Relaxed structures: P-421m BaS3(101) on Immm Sr2PdO3(001)

1 cell of BaS3(101) on 4 of Sr2PdO3(001), with [010] along [100]; the film is strained by +2.4% and −0.6% in the plane and −0.5% along its normal. The learned potential PET-MAD placed the film on the substrate, for up to three pairs of terminations. DFT then relaxed up to 6 Å on each side of the interface, with the rest of the substrate held and the rest of the film rigid, and the same atoms of each slab alone.

The interface (12 Ba, 48 O, 16 Pd, 36 S and 32 Sr atoms), relaxed in r2SCAN+rVV10:
144
Lattice="7.0367 0 0 0 7.9849 0 0 0 60.48" pbc="T T F"
O 1.761 1.996 7.316
O 5.279 1.996 7.316
O 1.761 5.989 7.316
O 5.279 5.989 7.316
Sr 3.515 3.991 7.456
Sr 7.034 3.991 7.456
Sr 3.515 7.983 7.456
Sr 7.034 7.983 7.456
O 1.753 3.991 9.272
O 5.271 3.991 9.272
O 1.753 7.984 9.272
O 5.271 7.984 9.272
Pd 1.761 1.994 9.355
Pd 5.28 1.994 9.355
Pd 1.761 5.987 9.355
Pd 5.28 5.987 9.355
Sr 3.516 0 11.219
Sr 7.034 0 11.219
Sr 3.516 3.992 11.219
Sr 7.034 3.992 11.219
O 1.76 1.995 11.403
O 5.279 1.995 11.403
O 1.76 5.987 11.403
O 5.279 5.987 11.403
O 0 0 13.682
O 3.518 0 13.682
O 0 3.992 13.682
O 3.518 3.992 13.682
Sr 1.759 1.996 13.852
Sr 5.277 1.996 13.852
Sr 1.759 5.989 13.852
Sr 5.277 5.989 13.852
Pd 0 0 15.731
Pd 3.518 0 15.731
O 0 1.996 15.731
O 3.518 1.996 15.731
Pd 0 3.992 15.731
Pd 3.518 3.992 15.731
O 0 5.989 15.731
O 3.518 5.989 15.731
Sr 1.759 1.996 17.611
Sr 5.277 1.996 17.611
Sr 1.759 5.989 17.611
Sr 5.277 5.989 17.611
O 0 0 17.78
O 3.518 0 17.78
O 0 3.992 17.78
O 3.518 3.992 17.78
O 1.759 1.996 20.072
O 5.277 1.996 20.072
O 1.759 5.989 20.072
O 5.277 5.989 20.072
Sr 0 0 20.242
Sr 3.518 0 20.242
Sr 0 3.993 20.242
Sr 3.518 3.993 20.242
O 1.759 0 22.121
O 5.277 0 22.121
Pd 1.759 1.996 22.121
Pd 5.277 1.996 22.121
O 1.759 3.992 22.121
O 5.277 3.992 22.121
Pd 1.759 5.989 22.121
Pd 5.277 5.989 22.121
Sr 0 0 24
Sr 3.518 0 24
Sr 0 3.992 24
Sr 3.518 3.992 24
O 1.759 1.996 24.17
O 5.277 1.996 24.17
O 1.759 5.989 24.17
O 5.277 5.989 24.17
O 3.525 4.059 26.429
O 7.034 4.052 26.426
O 0.006 7.923 26.442
O 3.52 7.917 26.531
Sr 1.743 1.987 26.602
Sr 5.257 2.005 26.6
Sr 1.786 5.995 26.646
Sr 5.305 5.982 26.659
O 0.006 1.998 28.392
O 3.463 1.998 28.409
Pd 0.033 4.015 28.472
Pd 3.471 4.02 28.493
Pd 7.013 7.964 28.507
Pd 3.517 7.971 28.587
O 0.234 5.99 28.716
O 3.75 5.996 28.773
Sr 5.285 2.086 30.183
Sr 1.702 1.988 30.324
O 6.965 0.068 30.534
O 0.085 3.932 30.492
O 3.455 3.911 30.488
Sr 1.883 5.911 30.582
Sr 5.464 5.874 30.556
O 3.563 0.114 30.705
S 5.567 3.461 32.813
Ba 4.201 0.516 33.14
S 0.824 0.214 33.618
S 3.01 5.493 33.712
S 6.602 6.539 33.767
S 4.167 3.842 34.284
Ba 0.748 3.626 34.912
S 1.908 0.624 35.353
S 5.485 1.312 36.093
Ba 4.212 6.382 36.566
S 0.678 5.963 37.348
S 2.957 3.382 37.391
S 4.214 1.745 37.684
S 6.467 4.333 37.678
Ba 0.704 1.321 38.377
S 1.95 6.41 38.929
S 5.469 7.114 39.604
Ba 4.224 4.221 40.156
S 2.982 1.262 40.859
S 0.69 3.787 40.891
S 6.494 2.137 41.211
S 4.2 7.586 41.177
Ba 0.704 7.16 41.919
S 1.95 4.264 42.471
S 5.469 4.968 43.146
Ba 4.224 2.075 43.698
S 0.69 1.641 44.433
S 2.982 7.101 44.401
S 4.2 5.44 44.719
S 6.494 7.976 44.753
Ba 0.704 5.014 45.461
S 1.95 2.118 46.013
S 5.469 2.823 46.688
Ba 4.224 7.914 47.239
S 2.982 4.955 47.942
S 0.681 7.475 47.949
S 4.206 3.299 48.27
S 6.472 5.844 48.294
Ba 0.7 2.908 48.99
S 1.961 7.964 49.517
S 5.438 0.599 50.216
Ba 4.157 5.62 50.856
S 0.784 5.428 51.503
S 2.983 2.697 51.585
S 4.287 1.121 51.87
S 6.569 3.798 51.892
Ba 0.698 0.719 52.312
S 1.923 5.962 53.144

The strained slab of P-421m BaS3(101) alone (12 Ba and 36 S atoms), relaxed in r2SCAN+rVV10:
48
Lattice="7.0367 0 0 0 7.9849 0 0 0 34.56" pbc="T T F"
S 5.423 3.258 6.968
Ba 4.192 0.524 7.757
S 0.737 0.134 8.226
S 3.012 5.41 8.198
S 6.478 6.53 8.505
S 4.278 3.799 8.607
Ba 0.612 3.59 9.238
S 1.907 0.633 9.876
S 5.455 1.268 10.576
Ba 4.188 6.335 11.073
S 2.936 3.38 11.809
S 0.676 5.944 11.809
S 4.175 1.745 12.148
S 6.466 4.307 12.116
Ba 0.686 1.302 12.853
S 1.931 6.391 13.405
S 5.45 7.095 14.08
Ba 4.206 4.202 14.632
S 2.963 1.243 15.335
S 0.671 3.768 15.367
S 6.475 2.118 15.687
S 4.182 7.567 15.653
Ba 0.686 7.141 16.395
S 1.931 4.245 16.947
S 5.45 4.949 17.622
Ba 4.206 2.056 18.174
S 0.671 1.622 18.909
S 2.963 7.082 18.877
S 4.182 5.421 19.195
S 6.475 7.957 19.229
Ba 0.686 4.995 19.936
S 1.931 2.099 20.489
S 5.45 2.804 21.164
Ba 4.206 7.895 21.715
S 2.963 4.936 22.419
S 0.663 7.456 22.425
S 4.187 3.28 22.747
S 6.453 5.825 22.77
Ba 0.681 2.889 23.466
S 1.942 7.945 23.992
S 5.419 0.58 24.692
Ba 4.138 5.601 25.332
S 0.765 5.409 25.979
S 2.965 2.678 26.061
S 4.269 1.102 26.346
S 6.55 3.779 26.368
Ba 0.68 0.7 26.788
S 1.905 5.943 27.62
